Relaxed structures: I4/mcm RbN3(100) on P-3m1 CaMg2As2(0001)

2 cells of RbN3(100) on 6 of CaMg2As2(0001), with [001] along [1-100]; the film is strained by +4.0% and +2.1% in the plane and −2.4% along its normal. The learned potential PET-MAD placed the film on the substrate, for up to three pairs of terminations. DFT then relaxed up to 6 Å on each side of the interface, with the rest of the substrate held and the rest of the film rigid, and the same atoms of each slab alone.

The interface (36 As, 18 Ca, 36 Mg, 72 N and 24 Rb atoms), relaxed in r2SCAN+rVV10:
186
Lattice="0 7.5092 0 -13.0063 0 0 0 0 51.84" pbc="T T F"
Mg -10.841 1.256 6.806
Mg -6.506 1.256 6.806
Mg -2.171 1.256 6.806
Mg -8.674 5.011 6.806
Mg -4.338 5.011 6.806
Mg -0.003 5.011 6.806
As -8.673 2.506 7.425
As -4.337 2.506 7.425
As -0.002 2.506 7.425
As -10.84 6.261 7.425
As -6.505 6.261 7.425
As -2.17 6.261 7.425
Ca -13.003 0.004 9.259
Ca -8.667 0.004 9.259
Ca -4.332 0.004 9.259
Ca -10.835 3.759 9.259
Ca -6.5 3.759 9.259
Ca -2.164 3.759 9.259
As -10.838 1.251 11.007
As -6.503 1.251 11.007
As -2.167 1.251 11.007
As -8.671 5.006 11.007
As -4.335 5.006 11.007
As 0 5.006 11.007
Mg -8.671 2.503 11.825
Mg -4.335 2.503 11.825
Mg 0 2.503 11.825
Mg -10.839 6.258 11.825
Mg -6.503 6.258 11.825
Mg -2.168 6.258 11.825
Mg -10.839 1.252 13.727
Mg -6.503 1.252 13.727
Mg -2.168 1.252 13.727
Mg -8.671 5.006 13.727
Mg -4.335 5.006 13.727
Mg 0 5.006 13.727
As -8.671 2.503 14.546
As -4.335 2.503 14.546
As 0 2.503 14.546
As -10.839 6.258 14.546
As -6.503 6.258 14.546
As -2.168 6.258 14.546
Ca -8.671 0 16.326
Ca -4.335 0 16.326
Ca 0 0 16.326
Ca -10.839 3.755 16.326
Ca -6.503 3.755 16.326
Ca -2.168 3.755 16.326
As -10.839 1.252 18.106
As -6.503 1.252 18.106
As -2.168 1.252 18.106
As -8.671 5.006 18.106
As -4.335 5.006 18.106
As 0 5.006 18.106
Mg -8.671 2.503 18.924
Mg -4.335 2.503 18.924
Mg 0 2.503 18.924
Mg -10.839 6.258 18.924
Mg -6.503 6.258 18.924
Mg -2.168 6.258 18.924
Mg -10.839 1.252 20.826
Mg -6.503 1.252 20.826
Mg -2.168 1.252 20.826
Mg -8.671 5.006 20.826
Mg -4.335 5.006 20.826
Mg 0 5.006 20.826
As -4.325 2.497 21.635
As -0.005 2.505 21.648
As -10.848 6.251 21.636
As -6.501 6.261 21.65
As -2.162 6.26 21.648
As -8.672 2.507 21.652
Ca -4.272 0.052 23.401
Ca -6.47 3.715 23.355
Ca -10.904 3.806 23.401
Ca -8.698 7.465 23.358
Ca -2.123 3.741 23.48
Ca -0.042 7.497 23.481
As -10.814 1.205 25.013
As -4.355 4.962 25.005
As -6.508 1.268 25.331
As -8.66 5.025 25.337
As -2.106 1.31 25.429
As -0.061 5.062 25.427
Mg -8.738 2.488 25.596
Mg -6.426 6.241 25.615
Mg -12.802 2.512 25.987
Mg -4.337 2.559 26.05
Mg -2.368 6.268 25.982
Mg -10.839 6.309 26.051
N -3.099 6.151 28.045
N -12.09 2.394 28.052
N -4.519 2.74 28.198
N -10.668 6.48 28.198
N -11.013 2.385 28.518
N -4.189 6.154 28.482
Rb -7.964 0.127 28.583
Rb -7.243 3.877 28.598
Rb -0.77 0.107 28.798
Rb -1.416 3.863 28.791
N -5.282 6.149 28.907
N -3.878 2.126 28.973
N -9.936 2.37 28.982
N -11.313 5.872 28.974
N -3.212 1.571 29.759
N -11.982 5.324 29.763
N -6.723 1.877 30.897
N -8.457 5.641 30.897
N -0.154 1.789 31.139
N -2.022 5.546 31.138
N -7.533 1.786 31.747
Rb -10.765 3.586 31.716
N -7.642 5.544 31.743
Rb -4.421 7.332 31.703
Rb -10.864 7.373 31.749
Rb -4.309 3.612 31.754
N -1.01 1.782 31.945
N -1.165 5.538 31.944
N -8.348 1.692 32.594
N -6.823 5.444 32.585
N -1.874 1.779 32.747
N -0.299 5.533 32.744
N -11.402 1.742 33.923
N -4.898 1.742 33.923
N -10.286 5.493 33.93
N -3.783 5.493 33.93
N -10.848 1.742 34.959
N -4.345 1.742 34.959
Rb -7.579 3.615 34.963
Rb -1.075 3.615 34.963
N -10.842 5.495 34.964
N -4.338 5.495 34.964
Rb -7.58 7.373 34.962
Rb -1.076 7.373 34.962
N -10.296 1.741 35.995
N -3.793 1.741 35.995
N -11.396 5.496 35.999
N -4.893 5.496 35.999
N -7.034 1.738 36.982
N -0.531 1.738 36.982
N -8.15 5.497 36.975
N -1.647 5.497 36.975
N -7.59 1.74 38.016
N -1.087 1.74 38.016
Rb -10.831 3.619 38.014
Rb -4.328 3.619 38.014
N -7.597 5.497 38.011
N -1.094 5.497 38.011
Rb -10.83 7.37 38.015
Rb -4.327 7.37 38.015
N -7.045 5.495 39.047
N -0.541 5.495 39.047
N -8.145 1.742 39.051
N -1.641 1.742 39.051
N -11.402 1.742 40.027
N -4.898 1.742 40.027
N -10.286 5.493 40.034
N -3.783 5.493 40.034
N -10.693 1.742 40.962
N -4.19 1.742 40.962
N -10.998 5.493 40.967
N -4.495 5.493 40.967
Rb -7.598 3.621 41.243
Rb -1.095 3.621 41.243
Rb -7.595 7.371 41.241
Rb -1.092 7.371 41.241
N -9.975 1.742 41.895
N -3.472 1.742 41.895
N -11.72 5.493 41.897
N -5.216 5.493 41.897
N -6.65 1.739 43.543
N -0.147 1.739 43.543
N -8.534 5.5 43.544
N -2.03 5.5 43.544
Rb -10.842 3.613 44.135
Rb -4.339 3.613 44.135
Rb -10.849 7.373 44.136
Rb -4.346 7.373 44.136
N -7.64 1.736 44.195
N -1.137 1.736 44.195
N -7.544 5.493 44.197
N -1.041 5.493 44.197
N -8.621 1.733 44.827
N -2.118 1.733 44.827
N -6.565 5.487 44.832
N -0.062 5.487 44.832

The strained slab of I4/mcm RbN3(100) alone (72 N and 24 Rb atoms), relaxed in r2SCAN+rVV10:
96
Lattice="0 7.5092 0 -13.0063 0 0 0 0 30.24" pbc="T T F"
N -11.865 1.775 6.756
N -5.364 1.777 6.758
N -9.777 5.532 6.753
N -3.276 5.529 6.751
N -10.88 1.777 7.383
N -4.377 1.778 7.383
N -10.762 5.534 7.381
N -4.259 5.533 7.381
Rb -7.569 3.657 7.474
Rb -1.065 3.656 7.471
Rb -7.572 7.411 7.473
Rb -1.069 7.41 7.47
N -9.883 1.779 8.028
N -3.378 1.779 8.026
N -11.759 5.536 8.026
N -5.255 5.537 8.028
N -6.718 1.781 9.709
N -0.215 1.779 9.706
N -8.43 5.533 9.709
N -1.926 5.533 9.707
Rb -10.826 3.66 10.35
Rb -4.322 3.66 10.35
Rb -10.825 7.414 10.353
Rb -4.321 7.414 10.353
N -7.551 1.783 10.543
N -1.047 1.782 10.54
N -7.596 5.537 10.542
N -1.093 5.537 10.54
N -8.389 1.785 11.37
N -1.885 1.786 11.368
N -6.758 5.54 11.369
N -0.255 5.54 11.367
N -11.391 1.786 12.598
N -4.888 1.786 12.598
N -10.275 5.537 12.605
N -3.772 5.537 12.605
N -10.838 1.786 13.634
N -4.335 1.786 13.634
Rb -7.568 3.659 13.639
Rb -1.065 3.659 13.639
N -10.831 5.539 13.64
N -4.328 5.539 13.64
Rb -7.569 7.417 13.637
Rb -1.066 7.417 13.637
N -10.286 1.785 14.67
N -3.783 1.785 14.67
N -11.386 5.54 14.675
N -4.882 5.54 14.675
N -7.024 1.782 15.657
N -0.52 1.782 15.657
N -8.139 5.541 15.65
N -1.636 5.541 15.65
N -7.58 1.784 16.692
N -1.076 1.784 16.692
Rb -10.821 3.663 16.689
Rb -4.317 3.663 16.689
N -7.586 5.541 16.686
N -1.083 5.541 16.686
Rb -10.82 7.414 16.691
Rb -4.317 7.414 16.691
N -8.134 1.786 17.727
N -1.631 1.786 17.727
N -7.034 5.539 17.723
N -0.531 5.539 17.723
N -11.391 1.786 18.702
N -4.888 1.786 18.702
N -10.275 5.537 18.709
N -3.772 5.537 18.709
N -10.682 1.786 19.638
N -4.179 1.786 19.638
N -10.988 5.537 19.642
N -4.484 5.537 19.642
Rb -7.587 3.665 19.918
Rb -1.084 3.665 19.918
Rb -7.584 7.415 19.916
Rb -1.081 7.415 19.916
N -9.964 1.786 20.571
N -3.461 1.786 20.571
N -11.709 5.537 20.572
N -5.206 5.537 20.572
N -6.64 1.783 22.219
N -0.137 1.783 22.219
N -8.523 5.544 22.219
N -2.02 5.544 22.219
Rb -10.832 3.657 22.811
Rb -4.329 3.657 22.811
Rb -10.838 7.417 22.812
Rb -4.335 7.417 22.812
N -7.63 1.78 22.871
N -1.127 1.78 22.871
N -7.533 5.537 22.872
N -1.03 5.537 22.872
N -8.611 1.777 23.503
N -2.108 1.777 23.503
N -6.555 5.531 23.507
N -0.051 5.531 23.507
